Relaxed structures: P-421m AgYTe2(001) on Cmc21 Si2N2O(110)

1 cell of AgYTe2(001) on 2 of Si2N2O(110), with [100] along [1-12]; the film is strained by +3.6% and −3.8% in the plane and +0.5% along its normal. The learned potential PET-MAD placed the film on the substrate, for up to three pairs of terminations. DFT then relaxed up to 6 Å on each side of the interface, with the rest of the substrate held and the rest of the film rigid, and the same atoms of each slab alone.

The interface (10 Ag, 32 N, 16 O, 32 Si, 20 Te and 10 Y atoms), relaxed in r2SCAN+rVV10:
120
Lattice="4.8488 5.2174 0 -4.8488 5.2174 0 0 0 53.76" pbc="T T F"
N 0.728 2.258 6.622
N 0.728 7.476 6.622
Si 2.231 2.621 7.038
Si 2.231 7.838 7.038
O -2.034 4.103 7.148
O 2.815 4.103 7.148
N -1.668 6.679 7.78
N 3.181 6.679 7.78
Si 0.028 1.683 8.022
Si 0.028 6.901 8.022
Si -2.423 5.224 8.301
Si 2.426 5.224 8.301
N -4.104 5.407 8.589
N 0.745 5.407 8.589
O 0.22 2.77 9.256
O 0.22 7.987 9.256
Si -0.003 4.314 9.707
Si -0.003 9.531 9.707
N -1.681 4.71 9.765
N 3.168 4.71 9.765
N -4.102 4.506 11.245
N 0.747 4.506 11.245
Si -2.429 4.879 11.309
Si 2.42 4.879 11.309
O -2.17 6.391 11.839
O 2.679 6.391 11.839
N -1.675 3.775 12.4
N 3.174 3.775 12.4
Si -0.001 4.005 12.716
Si -0.001 9.223 12.716
Si -2.425 7.545 12.954
Si 2.423 7.545 12.954
N 0.749 2.558 13.27
N 0.749 7.776 13.27
O -4.594 5.16 13.83
O 0.255 5.16 13.83
Si -0.001 1.455 14.366
N -1.675 1.84 14.431
Si -0.001 6.672 14.366
N -1.675 7.058 14.431
N 0.749 1.605 15.907
N 0.749 6.823 15.907
Si -2.425 7.208 15.973
Si 2.423 7.208 15.973
O -2.17 3.503 16.508
O 2.679 3.503 16.508
N -1.675 6.105 17.068
N 3.174 6.105 17.068
Si -0.001 1.118 17.384
Si -0.001 6.335 17.384
Si -2.426 4.658 17.622
Si 2.423 4.658 17.622
N -4.1 4.888 17.938
N 0.749 4.888 17.938
O 0.255 2.272 18.499
O 0.255 7.489 18.499
Si -0.009 3.783 19.034
Si -0.002 9.001 19.024
N 3.167 4.106 19.079
N -1.675 4.214 19.116
N 0.741 3.892 20.582
Si 2.406 4.325 20.605
N 0.741 9.231 20.569
Si -2.419 4.381 20.666
O 2.553 5.917 20.87
O -2.146 5.861 21.304
N -1.684 3.221 21.714
N -1.689 8.512 21.794
Si -0.017 3.417 22.049
Si 0.007 8.703 22.033
Si 2.414 6.935 22.142
Si -2.396 7.037 22.425
N 0.725 7.207 22.459
N 0.761 2.011 22.687
O 0.237 4.582 23.183
O 0.422 9.775 23.214
Si -0.179 0.828 23.514
Si -0.017 6.132 23.516
N 3.071 6.248 23.484
N -1.594 6.597 23.908
Te 1.263 6.359 25.774
Te 0.247 1.112 26.052
Y -1.696 6.535 26.157
Ag 0.639 3.858 27.084
Ag 0.667 8.825 27.125
Y 2.988 6.44 28.144
Te -1.785 4.296 28.446
Te 3.047 3.349 28.5
Te 0.119 1.181 30.456
Te 1.067 6.403 30.484
Y -1.833 6.398 30.878
Ag 0.591 3.794 31.744
Ag 0.592 9.009 31.745
Y 3.018 6.399 32.741
Te 3.015 3.301 33.107
Te -1.835 4.276 33.109
Te 0.113 1.181 35.1
Te 1.072 6.403 35.099
Y -1.833 6.398 35.537
Ag 0.591 3.794 36.403
Ag 0.592 9.009 36.403
Y 3.018 6.399 37.399
Te 3.015 3.301 37.766
Te -1.835 4.276 37.767
Te 0.113 1.181 39.758
Te 1.072 6.403 39.758
Y -1.833 6.398 40.195
Ag 0.591 3.794 41.061
Ag 0.592 9.009 41.062
Y 3.018 6.399 42.057
Te 3.015 3.301 42.424
Te -1.835 4.276 42.425
Te 0.201 1.181 44.311
Te 0.988 6.399 44.312
Y -1.831 6.398 45.032
Ag 0.596 3.785 45.72
Ag 0.6 9.01 45.727
Y 3.018 6.401 46.37
Te 3.022 3.473 47.128
Te -1.825 4.106 47.13

The strained slab of P-421m AgYTe2(001) alone (10 Ag, 20 Te and 10 Y atoms), relaxed in r2SCAN+rVV10:
40
Lattice="4.8488 5.2174 0 -4.8488 5.2174 0 0 0 34.56" pbc="T T F"
Te 0.248 1.163 6.551
Te 0.908 6.381 6.551
Y -1.847 6.38 7.577
Ag 0.581 3.772 7.915
Ag 0.58 8.989 7.917
Y 3.002 6.379 8.736
Te 3.003 3.41 9.452
Te -1.845 4.132 9.451
Te 0.084 1.161 11.279
Te 1.074 6.379 11.28
Y -1.846 6.377 11.737
Ag 0.578 3.773 12.603
Ag 0.579 8.988 12.604
Y 3.005 6.378 13.6
Te 3.002 3.28 13.966
Te -1.848 4.255 13.968
Te 0.099 1.16 15.959
Te 1.059 6.382 15.958
Y -1.846 6.377 16.396
Ag 0.578 3.773 17.262
Ag 0.579 8.988 17.262
Y 3.005 6.378 18.258
Te 3.002 3.28 18.625
Te -1.848 4.255 18.626
Te 0.099 1.16 20.617
Te 1.059 6.382 20.617
Y -1.846 6.377 21.054
Ag 0.578 3.773 21.92
Ag 0.579 8.988 21.921
Y 3.005 6.378 22.917
Te 3.002 3.28 23.283
Te -1.848 4.255 23.285
Te 0.187 1.159 25.171
Te 0.974 6.378 25.171
Y -1.845 6.377 25.891
Ag 0.583 3.764 26.579
Ag 0.587 8.989 26.586
Y 3.005 6.38 27.229
Te 3.008 3.452 27.987
Te -1.839 4.084 27.989
